Relaxed point defects in Gd3B2N4 (Immm)

Each is one defect in a periodic cell, named by the atoms that it adds and removes. Nearby atoms may have rearranged, and its site needn't be the most stable one. Unless it was free, the lattice is the bulk crystal's, which may come from another functional.

One N vacancy (B24Gd36N47), relaxed in r2SCAN:
107
Lattice="-10.2695 -6.1504 0 -20.5391 0 0 10.2695 12.3008 -10.5776" pbc="T T T"
Gd 0 6.156 -10.561
B -1.702 8.344 -10.564
B 1.702 8.344 -10.564
N -18.822 4.664 -9.294
N -15.4 4.666 -9.293
N -11.977 4.678 -9.301
N -8.562 4.678 -9.301
N -5.139 4.666 -9.293
N -1.717 4.664 -9.294
N -15.41 7.632 -9.294
N -11.985 7.63 -9.301
N -8.554 7.63 -9.301
N -5.129 7.632 -9.294
N -1.686 7.642 -9.268
N 1.686 7.642 -9.268
Gd -10.27 9.217 -8.46
Gd -6.842 9.218 -8.456
Gd 6.842 9.218 -8.456
Gd 0 9.303 -8.519
Gd -3.42 9.222 -8.444
Gd 3.42 9.222 -8.444
Gd -15.401 6.15 -7.423
Gd -5.138 6.15 -7.423
Gd -1.736 6.111 -7.415
Gd 1.736 6.111 -7.415
Gd -11.985 6.151 -7.421
Gd -8.554 6.151 -7.421
N -23.957 1.591 -6.577
N -20.539 1.573 -6.589
N -17.121 1.591 -6.577
N -13.681 1.588 -6.578
N -6.858 1.588 -6.578
N -17.127 4.562 -6.576
N -13.695 4.561 -6.574
N -6.845 4.561 -6.574
N -3.412 4.562 -6.576
N 0 4.55 -6.597
N -10.27 4.45 -6.545
B -23.963 0.881 -5.29
B -20.539 0.857 -5.308
B -17.115 0.881 -5.29
B -13.689 0.886 -5.292
B -10.27 0.88 -5.303
B -6.85 0.886 -5.292
Gd -18.834 3.071 -5.293
Gd -15.417 3.075 -5.29
Gd -5.122 3.075 -5.29
Gd -1.705 3.071 -5.293
B -10.27 5.241 -5.289
B -13.702 5.276 -5.291
B -6.837 5.276 -5.291
B -3.422 5.27 -5.289
B 0 5.279 -5.324
B 3.422 5.27 -5.289
Gd -12.03 3.115 -5.242
Gd -8.51 3.115 -5.242
N -10.27 1.631 -4.1
N -20.539 1.582 -4.025
N -17.119 1.596 -4.008
N -13.69 1.592 -4.007
N -6.849 1.592 -4.007
N -3.42 1.596 -4.008
N -13.693 4.554 -4.008
N -10.27 4.574 -3.982
N -6.846 4.554 -4.008
N -3.417 4.564 -4.008
N 0 4.569 -4.028
N 3.417 4.564 -4.008
Gd -22.25 0.004 -3.152
Gd -18.829 0.004 -3.152
Gd -15.406 0.001 -3.158
Gd -11.981 -0.008 -3.18
Gd -8.558 -0.008 -3.18
Gd -5.133 0.001 -3.158
Gd -27.387 -3.077 -2.127
Gd -23.968 -3.076 -2.123
Gd -20.539 -3.065 -2.125
Gd -17.11 -3.076 -2.123
Gd -13.691 -3.077 -2.127
Gd -10.27 -3.073 -2.134
N -29.103 -4.671 -1.27
N -11.975 -4.671 -1.27
N -22.252 -1.485 -1.283
N -18.827 -1.485 -1.283
N -15.403 -1.483 -1.284
N -11.98 -1.488 -1.294
N -8.559 -1.488 -1.294
N -5.136 -1.483 -1.284
N -15.407 1.481 -1.284
N -11.977 1.482 -1.294
N -8.562 1.482 -1.294
N -5.132 1.481 -1.284
B -25.678 -3.958 0
B -22.254 -3.959 -0.007
B -18.825 -3.959 -0.007
B -15.4 -3.958 0
B -22.254 -2.197 -0.002
B -18.824 -2.197 -0.002
B -15.401 -2.195 0.001
B -11.977 -2.193 -0.006
B -8.562 -2.193 -0.006
B -5.138 -2.195 0.001
Gd -17.113 -0.003 -0.001
Gd -13.692 -0.002 -0.007
Gd -10.27 0.015 -0.026
Gd -6.847 -0.002 -0.007
Gd -3.426 -0.003 -0.001
